Relaxed structures from a DFT study of an O vacancy in a stack of orthorhombic Hf0.5Zr0.5O2 between W(001) electrodes

They can include metastable forms and reference structures, such as a clean host or a free molecule. Learned potentials proposed many of the starting structures, and made any amorphous part.

A periodic cell (Hf30O119W78Zr30), relaxed in HSE06:
257
Lattice="11.3919 0 0 0.3881 11.6729 0 0.2704 -0.4301 26.0584" pbc="T T T"
W 10.225 6.94 0.034
W 10.865 2.388 0.084
W 3.923 3.299 0.112
W 8.254 4.191 0.06
W 9.475 11.437 0.053
W 8.682 1.987 1.429
W 10.546 4.69 1.431
W 9.808 9.141 1.444
W 2.803 10.032 1.419
W 7.245 10.933 1.431
W 11.266 0.174 1.459
W 4.234 1.089 1.513
W 1.701 2.878 1.47
W 6.129 3.764 1.464
W 3.593 5.531 1.508
W 7.989 6.473 1.461
W 1.001 7.383 1.468
W 5.428 8.284 1.52
W 2.078 0.615 3.105
W 6.476 1.526 3.066
W 10.895 2.433 3.096
W 3.904 3.323 3.142
W 8.338 4.225 3.118
W 1.334 5.103 3.067
W 5.785 6.017 3.087
W 10.179 6.916 3.103
W 3.205 7.786 3.072
W 7.614 8.698 3.094
W 0.64 9.593 3.108
W 5.022 10.481 3.067
W 9.46 11.384 3.088
W 7.251 10.957 4.524
W 11.286 0.174 4.595
W 4.283 1.067 4.596
W 8.699 1.989 4.585
W 1.721 2.872 4.594
W 6.128 3.773 4.592
W 10.514 4.685 4.607
W 3.548 5.556 4.633
W 7.978 6.479 4.642
W 0.996 7.349 4.619
W 5.407 8.242 4.646
W 9.842 9.147 4.638
W 2.84 10.043 4.59
W 6.515 1.567 6.214
W 10.906 2.434 6.188
W 1.296 5.045 6.207
W 5.763 5.957 6.195
W 3.178 7.797 6.208
W 7.637 8.789 6.219
W 0.682 9.616 6.232
W 5.033 10.444 6.196
W 9.457 11.378 6.174
W 2.086 0.599 6.276
W 3.911 3.341 6.271
W 8.274 4.233 6.275
W 10.167 6.896 6.294
W 7.241 11.022 7.486
W 4.332 1.064 7.582
W 11.118 0.135 7.672
W 8.958 1.982 7.681
W 1.708 2.856 7.652
W 6.039 3.798 7.73
W 10.37 4.642 7.724
W 1.017 7.323 7.679
W 2.948 9.97 7.707
W 3.455 5.586 7.825
W 7.909 6.847 7.804
W 5.407 7.858 7.83
W 10.167 9.123 7.917
O 9.91 0.995 9.325
O 1.926 6.201 9.26
O 4.436 6.858 9.303
O 7.208 11.079 9.383
O 4.4 0.972 9.579
O 0.93 2.458 9.633
Hf 2.367 0.711 9.745
O 6.065 3.375 9.708
O 10.992 4.797 9.729
O 3.188 10.326 9.671
O 9.683 9.675 9.816
Hf 7.72 9.147 9.983
Hf 6.342 1.3 10.24
Hf 1.731 4.33 10.235
Hf 9.12 5.904 10.156
Hf 10.33 2.818 10.301
Hf 5.459 5.247 10.352
Hf 4.265 8.772 10.397
Hf 11.016 11.109 10.533
Hf 0.913 7.506 10.552
O 6.045 9.195 11.234
O 3.544 4.625 11.259
O 1.115 -0.091 11.377
O 7.913 2.183 11.392
O 7.368 5.795 11.376
O 10.49 6.899 11.377
O 11.788 9.257 11.449
O 2.623 2.069 11.47
O 9.404 4.302 11.545
O 2.649 8.113 11.584
O 4.931 6.884 11.713
O 7.432 11.433 11.651
O 10.417 1.333 11.812
O 0.47 3.548 11.899
O 1.384 5.909 11.861
O 8.291 8.329 11.913
O 5.219 1.346 12.058
O 3.941 10.375 12.101
O 5.734 4.115 12.234
O 9.924 10.68 12.269
Zr 0.965 1.661 12.687
Zr 4.118 2.918 12.669
Zr 7.686 3.962 12.68
Zr 2.085 9.961 12.728
Zr 8.487 0.672 12.77
Zr 10.993 5.199 12.836
Zr 3.289 6.279 12.771
Zr 6.625 7.407 12.822
Zr 10.103 8.711 12.757
Zr 5.776 10.975 12.755
O 10.409 6.956 13.944
O 5.961 9.213 13.936
O 1.073 -0.056 13.951
O 2.603 2.109 14.017
O 7.934 2.341 14.025
O 9.381 4.498 14.027
O 3.406 4.598 13.968
O 0.542 9.114 14.022
O 7.077 -0.214 14.123
O 5.003 6.714 14.162
O 11.522 2.658 14.444
O 2.551 7.317 14.41
O 0.776 5.255 14.539
O 4.629 0.248 14.56
O 9.744 0.61 14.571
O 5.288 2.959 14.597
O 7.715 7.562 14.583
O 9.491 9.535 14.607
O 3.186 9.886 14.595
Hf 2.737 0.22 15.312
Hf 6.301 1.354 15.336
Hf 9.665 2.568 15.31
Hf 1.851 3.64 15.296
Hf 5.108 4.902 15.319
Hf 8.75 6.019 15.319
Hf 0.67 7.297 15.292
Hf 4.265 8.336 15.335
Hf 7.572 9.608 15.31
Hf 11.181 10.691 15.261
O 0.923 -0.267 16.536
O 2.448 1.911 16.544
O 3.389 4.404 16.522
O 10.313 6.743 16.464
O 5.8 9.079 16.534
O 7.856 2.086 16.581
O 9.367 4.269 16.556
O 11.811 8.935 16.636
O 7.295 11.259 16.591
O 4.883 6.593 16.673
O 10.311 1.652 17.048
O 0.689 3.661 17.022
O 1.353 6.317 17.038
O 10.03 10.694 16.985
O 5.158 1.355 17.076
O 5.829 3.992 17.09
O 7.604 6.01 17.062
O 3.102 8.351 17.054
O 8.222 8.64 17.063
O 3.738 10.969 17.09
Zr 8.617 0.534 17.83
Zr 11 5.197 17.758
Zr 10.068 8.718 17.837
Zr 5.614 11.021 17.847
Zr 0.804 1.602 17.858
Zr 4.107 2.896 17.888
Zr 7.696 3.977 17.856
Zr 3.184 6.369 17.906
Zr 6.52 7.559 17.869
Zr 2.035 9.894 17.9
O 10.414 6.981 18.953
O 7.039 -0.145 19.087
O 1.207 -0.03 19.091
O 2.546 2.253 19.083
O 9.517 4.474 19.108
O 3.561 4.69 19.081
O 5.94 9.351 19.097
O 7.98 2.325 19.176
O 5.071 6.897 19.281
O 0.551 9.181 19.355
O 9.784 0.608 19.511
O 0.851 5.273 19.508
O 9.441 9.786 19.455
O 4.642 0.333 19.597
O 11.5 2.62 19.569
O 7.054 4.984 19.617
O 7.826 7.668 19.56
O 3.333 9.84 19.62
O 5.264 2.916 19.684
O 2.627 7.322 19.657
Hf 0.651 7.226 20.237
Hf 7.579 9.677 20.241
Hf 8.826 6.078 20.314
Hf 6.434 1.344 20.427
Hf 9.643 2.557 20.425
Hf 1.766 3.66 20.361
Hf 5.147 5.027 20.365
Hf 2.822 0.043 20.472
Hf 4.34 8.375 20.639
Hf 11.097 10.746 20.589
O 10.411 6.67 21.423
O 2.518 1.835 21.641
O 3.284 4.446 21.633
O 7.503 11.196 21.582
O 9.44 4.322 21.73
O 6.179 8.92 21.713
O 1.439 11.267 21.651
O 7.932 2.201 21.787
O 10.282 1.054 21.899
O 4.836 6.531 21.895
O 10.434 9.549 21.948
O 0.554 3.434 22.038
O 5.795 3.906 22.009
O 7.651 6.241 22.002
O 1.319 6.412 21.976
O 5.226 1.188 22.094
O 4.088 10.758 22.121
O 3.091 8.283 22.291
Zr 4.157 2.797 22.511
Zr 7.597 4.302 22.731
Zr 0.783 1.339 22.764
Zr 11.187 5.32 22.787
Zr 3.052 6.32 23.035
Zr 6.011 10.976 22.988
Zr 6.422 7.414 23.346
Zr 8.882 1.228 23.534
Zr 2.877 9.839 23.697
O 6.946 0.649 24.024
O 1.54 5.066 23.999
O 8.068 8.408 23.995
Zr 10.216 8.931 23.971
O 0.939 9.213 24.043
O 1.911 0.238 24.097
O 6.593 5.44 24.126
O 10.397 6.64 24.105
O 5.262 9.376 24.12
O 9.751 11 24.107
O 10.859 1.881 24.22
O 8.489 3.259 24.218
O 3.861 3.186 24.323
W 6.489 0.752 25.922
W 1.774 5.037 25.902
W 5.203 10.186 25.94
W 2.414 0.089 26.038
W 6.003 5.823 25.954
W 3.662 7.127 25.979
W 7.821 8.2 26.034
W 0.903 9.184 26.054

A periodic cell (Hf30O119W78Zr30, net moment 1 μB), relaxed in HSE06:
257
Lattice="11.3919 0 0 0.3881 11.6729 0 0.2704 -0.4301 26.0584" pbc="T T T"
W 10.214 6.931 0.041
W 0.641 9.606 -0.001
W 10.866 2.389 0.083
W 3.922 3.295 0.11
W 8.258 4.19 0.065
W 9.468 11.43 0.053
W 8.683 1.984 1.431
W 10.543 4.685 1.433
W 9.808 9.137 1.447
W 2.807 10.028 1.419
W 7.244 10.929 1.432
W 11.264 0.166 1.457
W 4.229 1.084 1.509
W 1.698 2.871 1.469
W 6.127 3.76 1.464
W 3.59 5.524 1.511
W 7.986 6.469 1.463
W 0.995 7.375 1.47
W 5.432 8.278 1.514
W 2.077 0.614 3.104
W 6.474 1.522 3.064
W 10.894 2.43 3.095
W 3.903 3.32 3.142
W 8.335 4.22 3.119
W 1.333 5.098 3.067
W 5.783 6.013 3.088
W 10.177 6.911 3.107
W 3.206 7.782 3.069
W 7.615 8.695 3.098
W 0.639 9.591 3.107
W 5.023 10.477 3.066
W 9.46 11.382 3.088
W 7.251 10.953 4.525
W 11.286 0.173 4.593
W 4.283 1.065 4.593
W 8.699 1.986 4.586
W 1.719 2.869 4.595
W 6.127 3.77 4.593
W 10.514 4.682 4.608
W 3.547 5.553 4.634
W 7.976 6.477 4.643
W 0.994 7.346 4.62
W 5.407 8.24 4.645
W 9.842 9.143 4.64
W 2.841 10.041 4.588
W 6.515 1.568 6.213
W 10.904 2.434 6.188
W 1.296 5.045 6.208
W 5.76 5.952 6.194
W 3.176 7.793 6.205
W 7.638 8.784 6.227
W 0.687 9.617 6.228
W 5.031 10.445 6.195
W 9.458 11.377 6.172
W 2.086 0.598 6.273
W 3.911 3.342 6.274
W 8.274 4.231 6.277
W 10.165 6.893 6.294
W 7.24 11.029 7.48
W 4.329 1.064 7.581
W 11.13 0.14 7.666
W 8.949 1.979 7.681
W 1.708 2.851 7.652
W 6.048 3.803 7.735
W 10.373 4.649 7.724
W 1.012 7.324 7.686
W 2.947 9.968 7.705
W 3.458 5.593 7.824
W 7.904 6.827 7.812
W 5.409 7.861 7.826
W 10.177 9.117 7.907
O 9.902 0.994 9.322
O 1.935 6.2 9.265
O 4.433 6.862 9.295
O 7.199 11.074 9.381
O 4.402 0.961 9.59
O 0.937 2.462 9.64
Hf 2.364 0.718 9.727
O 6.068 3.39 9.735
O 11.008 4.813 9.726
O 3.175 10.333 9.676
O 9.691 9.682 9.802
Hf 7.735 9.148 9.931
Hf 6.332 1.305 10.199
Hf 1.744 4.331 10.231
Hf 9.127 5.907 10.162
Hf 10.357 2.822 10.267
Hf 5.481 5.272 10.337
Hf 4.256 8.785 10.373
Hf 11.021 11.11 10.515
Hf 0.916 7.502 10.553
O 6.063 9.17 11.243
O 3.558 4.636 11.264
O 1.116 -0.083 11.377
O 7.888 2.195 11.418
O 7.393 5.821 11.449
O 10.495 6.892 11.402
O 11.793 9.256 11.446
O 2.627 2.084 11.467
O 9.416 4.279 11.518
O 2.655 8.119 11.582
O 4.929 6.909 11.686
O 7.424 11.456 11.65
O 10.409 1.344 11.801
O 0.48 3.562 11.902
O 1.391 5.913 11.877
O 8.319 8.361 11.852
O 5.222 1.382 12.06
O 3.96 10.383 12.089
O 5.741 4.169 12.275
O 9.936 10.68 12.27
Zr 7.689 3.887 12.605
Zr 0.961 1.669 12.668
Zr 4.111 2.936 12.668
Zr 6.593 7.568 12.705
Zr 2.092 9.97 12.713
Zr 8.498 0.657 12.775
Zr 10.986 5.199 12.841
Zr 3.301 6.276 12.754
Zr 10.115 8.706 12.752
Zr 5.767 11.034 12.756
O 1.077 -0.048 13.948
O 5.974 9.238 13.924
O 2.589 2.118 14.011
O 7.953 2.345 14.03
O 3.382 4.601 13.974
O 9.269 4.601 13.984
O 10.449 6.98 13.964
O 0.561 9.124 14.023
O 7.08 -0.204 14.129
O 5.044 6.693 14.144
O 11.485 2.692 14.417
O 2.573 7.301 14.411
O 7.715 7.478 14.446
O 4.626 0.272 14.548
O 9.748 0.603 14.571
O 5.295 2.973 14.601
O 0.756 5.253 14.554
O 9.484 9.522 14.595
O 3.204 9.88 14.577
Hf 2.731 0.217 15.309
Hf 6.3 1.364 15.343
Hf 9.663 2.556 15.326
Hf 1.834 3.634 15.292
Hf 0.702 7.303 15.294
Hf 4.268 8.322 15.331
Hf 7.575 9.603 15.307
Hf 11.187 10.686 15.258
Hf 5.039 4.895 15.357
Hf 8.804 6.077 15.36
O 2.434 1.901 16.538
O 9.372 4.278 16.537
O 3.377 4.386 16.525
O 10.337 6.746 16.483
O 5.816 9.047 16.518
O 1.311 11.396 16.532
O 7.856 2.079 16.59
O 11.809 8.934 16.641
O 7.289 11.237 16.589
O 4.864 6.587 16.687
O 10.312 1.641 17.041
O 0.678 3.655 17.014
O 7.587 6.006 17.041
O 1.363 6.312 17.042
O 3.095 8.355 17.037
O 8.246 8.578 16.999
O 10.018 10.687 16.969
O 5.158 1.356 17.071
O 5.828 3.984 17.089
O 3.747 10.957 17.069
Zr 8.621 0.522 17.844
Zr 11.016 5.19 17.775
Zr 10.072 8.719 17.838
Zr 0.808 1.603 17.868
Zr 4.117 2.891 17.913
Zr 7.697 3.98 17.858
Zr 3.173 6.39 17.941
Zr 6.514 7.552 17.886
Zr 2.039 9.897 17.906
Zr 5.609 11.024 17.853
O 10.425 6.99 18.96
O 7.035 -0.124 19.094
O 1.251 -0.019 19.079
O 2.53 2.3 19.072
O 9.51 4.49 19.1
O 3.59 4.71 19.079
O 5.976 9.365 19.077
O 7.989 2.334 19.184
O 5.067 6.929 19.306
O 0.547 9.196 19.365
O 9.426 9.812 19.422
O 9.801 0.611 19.503
O 0.862 5.283 19.507
O 7.846 7.676 19.544
O 4.627 0.351 19.579
O 11.488 2.639 19.558
O 7.041 5.004 19.589
O 3.354 9.833 19.602
O 5.271 2.919 19.689
O 2.612 7.342 19.667
Hf 8.824 6.078 20.322
Hf 0.64 7.238 20.258
Hf 7.583 9.679 20.25
Hf 6.438 1.35 20.441
Hf 9.647 2.555 20.438
Hf 1.757 3.668 20.38
Hf 5.151 5.046 20.382
Hf 2.834 0.02 20.494
Hf 11.078 10.742 20.611
Hf 4.326 8.396 20.696
O 10.404 6.667 21.431
O 2.513 1.826 21.635
O 3.288 4.436 21.63
O 7.5 11.198 21.585
O 1.428 11.26 21.637
O 9.431 4.322 21.725
O 6.186 8.91 21.71
O 7.928 2.196 21.793
O 10.276 1.044 21.898
O 4.823 6.534 21.915
O 10.389 9.536 21.932
O 0.537 3.418 22.035
O 5.798 3.896 22.009
O 7.628 6.229 21.987
O 1.315 6.378 21.971
O 5.199 1.163 22.087
O 4.093 10.689 22.096
O 3.053 8.265 22.305
Zr 4.154 2.789 22.511
Zr 7.594 4.3 22.744
Zr 0.783 1.324 22.768
Zr 11.18 5.313 22.802
Zr 6.013 10.965 23.001
Zr 3.04 6.313 23.066
Zr 6.412 7.409 23.371
Zr 8.881 1.221 23.544
Zr 2.859 9.808 23.736
O 6.941 0.652 24.02
O 1.532 5.053 24.003
O 8.065 8.399 23.991
Zr 10.197 8.921 24.002
O 0.917 9.205 24.039
O 1.917 0.221 24.083
O 6.603 5.439 24.134
O 10.393 6.632 24.106
O 5.274 9.357 24.12
O 9.758 11 24.103
O 10.863 1.875 24.218
O 8.501 3.258 24.22
O 3.847 3.181 24.32
W 6.483 0.747 25.919
W 1.779 5.028 25.908
W 5.207 10.179 25.942
W 2.4 0.076 26.036
W 5.993 5.814 25.967
W 3.651 7.126 25.974
W 7.839 8.207 26.039

A periodic cell (Hf30O119W78Zr30, net moment 1 μB), relaxed in HSE06:
257
Lattice="11.3919 0 0 0.3881 11.6729 0 0.2704 -0.4301 26.0584" pbc="T T T"
W 10.235 6.947 0.029
W 10.864 2.385 0.084
W 3.906 3.298 0.115
W 8.243 4.191 0.056
W 9.48 11.439 0.052
W 8.678 1.987 1.427
W 10.541 4.689 1.432
W 9.805 9.142 1.445
W 2.796 10.03 1.426
W 7.242 10.931 1.43
W 11.266 0.178 1.46
W 4.238 1.094 1.519
W 1.699 2.884 1.477
W 6.123 3.766 1.464
W 3.589 5.532 1.511
W 7.987 6.476 1.461
W 1.001 7.385 1.471
W 5.425 8.287 1.521
W 2.076 0.614 3.105
W 6.474 1.528 3.067
W 10.892 2.434 3.096
W 3.9 3.323 3.146
W 8.332 4.227 3.112
W 1.327 5.104 3.069
W 5.781 6.018 3.088
W 10.175 6.916 3.101
W 3.201 7.788 3.077
W 7.61 8.698 3.096
W 0.638 9.591 3.111
W 5.018 10.483 3.067
W 9.46 11.384 3.086
W 7.247 10.961 4.522
W 11.286 0.171 4.595
W 4.28 1.069 4.601
W 8.697 1.991 4.585
W 1.719 2.872 4.598
W 6.124 3.776 4.592
W 10.507 4.682 4.613
W 3.542 5.555 4.637
W 7.974 6.48 4.641
W 0.99 7.348 4.624
W 5.402 8.242 4.649
W 9.838 9.143 4.639
W 2.837 10.043 4.594
W 6.512 1.573 6.216
W 10.909 2.427 6.181
W 1.288 5.042 6.207
W 5.754 5.956 6.198
W 3.166 7.797 6.215
W 7.634 8.795 6.22
W 0.677 9.612 6.237
W 5.03 10.443 6.199
W 9.459 11.38 6.167
W 2.083 0.599 6.279
W 3.909 3.343 6.279
W 8.26 4.236 6.265
W 10.163 6.889 6.298
W 7.253 11.035 7.482
W 4.334 1.064 7.59
W 11.11 0.132 7.675
W 8.984 1.996 7.692
W 1.705 2.864 7.662
W 6.032 3.798 7.737
W 10.343 4.585 7.742
W 1 7.309 7.69
W 2.941 9.985 7.708
W 3.431 5.588 7.829
W 7.904 6.852 7.787
W 5.399 7.855 7.826
W 10.163 9.113 7.921
O 9.91 0.987 9.326
O 1.914 6.175 9.271
O 4.419 6.866 9.301
O 7.317 11.142 9.365
O 4.414 0.967 9.576
O 0.894 2.436 9.628
O 6.035 3.395 9.729
O 10.964 4.763 9.735
O 3.172 10.329 9.67
Hf 2.37 0.726 9.751
O 9.695 9.665 9.82
Hf 7.715 9.176 9.987
Hf 9.12 5.925 10.144
Hf 6.375 1.332 10.249
Hf 1.714 4.28 10.286
Hf 10.238 2.809 10.374
Hf 5.457 5.282 10.352
Hf 4.275 8.789 10.403
Hf 11.027 11.105 10.548
Hf 0.931 7.494 10.57
O 6.012 9.417 11.107
O 7.332 5.777 11.246
O 8.039 2.197 11.288
O 3.562 4.66 11.25
O 1.135 -0.076 11.374
O 2.615 2.158 11.438
O 10.491 6.923 11.365
O 11.799 9.261 11.446
O 7.056 -0.181 11.643
O 9.397 4.37 11.586
O 2.658 8.103 11.595
O 4.978 6.956 11.712
O 10.438 1.295 11.833
O 0.415 3.528 11.914
O 1.379 5.886 11.872
O 8.238 8.323 11.925
O 5.242 1.387 12.055
O 3.918 10.399 12.131
O 5.734 4.214 12.323
O 9.907 10.667 12.26
Zr 0.98 1.665 12.696
Zr 4.139 2.942 12.675
Zr 2.083 9.956 12.743
Zr 5.793 10.946 12.736
Zr 8.499 0.695 12.753
Zr 7.702 4.066 12.765
Zr 10.96 5.23 12.841
Zr 3.329 6.289 12.761
Zr 10.086 8.712 12.751
Zr 6.734 7.199 12.906
O 1.072 -0.066 13.948
O 10.401 6.954 13.949
O 5.958 9.191 13.918
O 2.628 2.095 13.998
O 7.914 2.323 13.998
O 3.386 4.594 13.97
O 0.528 9.102 14.017
O 7.08 -0.232 14.103
O 9.47 4.381 14.092
O 5.016 6.661 14.162
O 2.566 7.314 14.398
O 11.562 2.599 14.484
O 4.636 0.231 14.565
O 9.738 0.602 14.572
O 5.276 2.95 14.619
O 0.765 5.248 14.558
O 9.485 9.525 14.604
O 3.178 9.878 14.619
O 7.678 7.572 14.722
Hf 2.746 0.215 15.309
Hf 6.307 1.334 15.317
Hf 9.662 2.559 15.307
Hf 1.845 3.635 15.29
Hf 5.09 4.876 15.344
Hf 8.738 5.976 15.285
Hf 0.672 7.286 15.293
Hf 4.287 8.327 15.314
Hf 7.558 9.608 15.3
Hf 11.177 10.683 15.26
O 0.922 -0.265 16.532
O 2.46 1.91 16.542
O 3.387 4.405 16.528
O 10.307 6.747 16.454
O 5.787 9.101 16.536
O 7.858 2.092 16.566
O 9.385 4.26 16.584
O 11.815 8.934 16.628
O 7.301 11.27 16.581
O 4.891 6.597 16.663
O 0.707 3.657 17.042
O 3.113 8.347 17.049
O 10.038 10.691 16.993
O 5.168 1.35 17.081
O 10.309 1.65 17.067
O 5.809 3.992 17.133
O 7.619 6.003 17.091
O 1.352 6.321 17.05
O 8.203 8.684 17.11
O 3.73 10.983 17.108
Zr 10.992 5.197 17.748
Zr 8.612 0.535 17.818
Zr 0.803 1.595 17.846
Zr 7.7 3.98 17.849
Zr 10.066 8.709 17.828
Zr 5.62 11.013 17.838
Zr 4.103 2.877 17.888
Zr 3.193 6.364 17.899
Zr 6.532 7.557 17.85
Zr 2.036 9.884 17.884
O 10.403 6.97 18.951
O 7.042 -0.168 19.077
O 1.166 -0.047 19.098
O 2.553 2.204 19.096
O 9.52 4.457 19.121
O 3.536 4.67 19.085
O 5.918 9.339 19.107
O 7.967 2.313 19.166
O 5.072 6.874 19.262
O 0.555 9.164 19.341
O 9.764 0.598 19.521
O 0.841 5.265 19.519
O 9.455 9.76 19.477
O 4.653 0.32 19.602
O 11.508 2.6 19.581
O 7.062 4.961 19.647
O 7.809 7.657 19.572
O 3.32 9.842 19.623
O 5.244 2.905 19.71
O 2.635 7.312 19.658
Hf 0.65 7.217 20.226
Hf 7.579 9.668 20.229
Hf 1.771 3.65 20.349
Hf 8.826 6.073 20.308
Hf 2.81 0.06 20.441
Hf 6.435 1.331 20.415
Hf 9.637 2.555 20.41
Hf 5.145 5.012 20.355
Hf 4.35 8.368 20.603
Hf 11.116 10.743 20.563
O 10.412 6.67 21.421
O 2.522 1.837 21.64
O 3.279 4.454 21.641
O 7.509 11.19 21.573
O 9.448 4.319 21.739
O 6.181 8.927 21.718
O 1.453 11.265 21.661
O 7.934 2.202 21.782
O 10.289 1.06 21.899
O 4.846 6.532 21.88
O 0.569 3.443 22.043
O 5.79 3.92 22.02
O 7.668 6.248 22.018
O 1.316 6.435 21.983
O 10.481 9.55 21.954
O 5.248 1.194 22.101
O 4.091 10.794 22.116
O 3.112 8.292 22.283
Zr 4.163 2.793 22.503
Zr 7.599 4.302 22.724
Zr 0.784 1.35 22.756
Zr 11.188 5.321 22.779
Zr 3.059 6.32 23.003
Zr 6.016 10.977 22.974
Zr 6.431 7.415 23.334
Zr 8.886 1.229 23.523
Zr 2.884 9.874 23.646
Zr 10.229 8.935 23.944
O 6.954 0.635 24.025
O 1.544 5.072 24.001
O 8.067 8.425 23.995
O 0.956 9.222 24.049
O 1.912 0.255 24.104
O 6.593 5.442 24.128
O 10.399 6.647 24.105
O 5.225 9.391 24.112
O 9.753 10.998 24.107
O 10.86 1.883 24.221
O 8.477 3.252 24.218
O 3.861 3.158 24.322
W 6.495 0.743 25.922
W 1.762 5.038 25.899
W 5.177 10.191 25.932
W 2.438 0.095 26.034
W 6.006 5.819 25.951
W 3.666 7.113 25.989
W 7.818 8.207 26.037
W 0.894 9.188 26.052
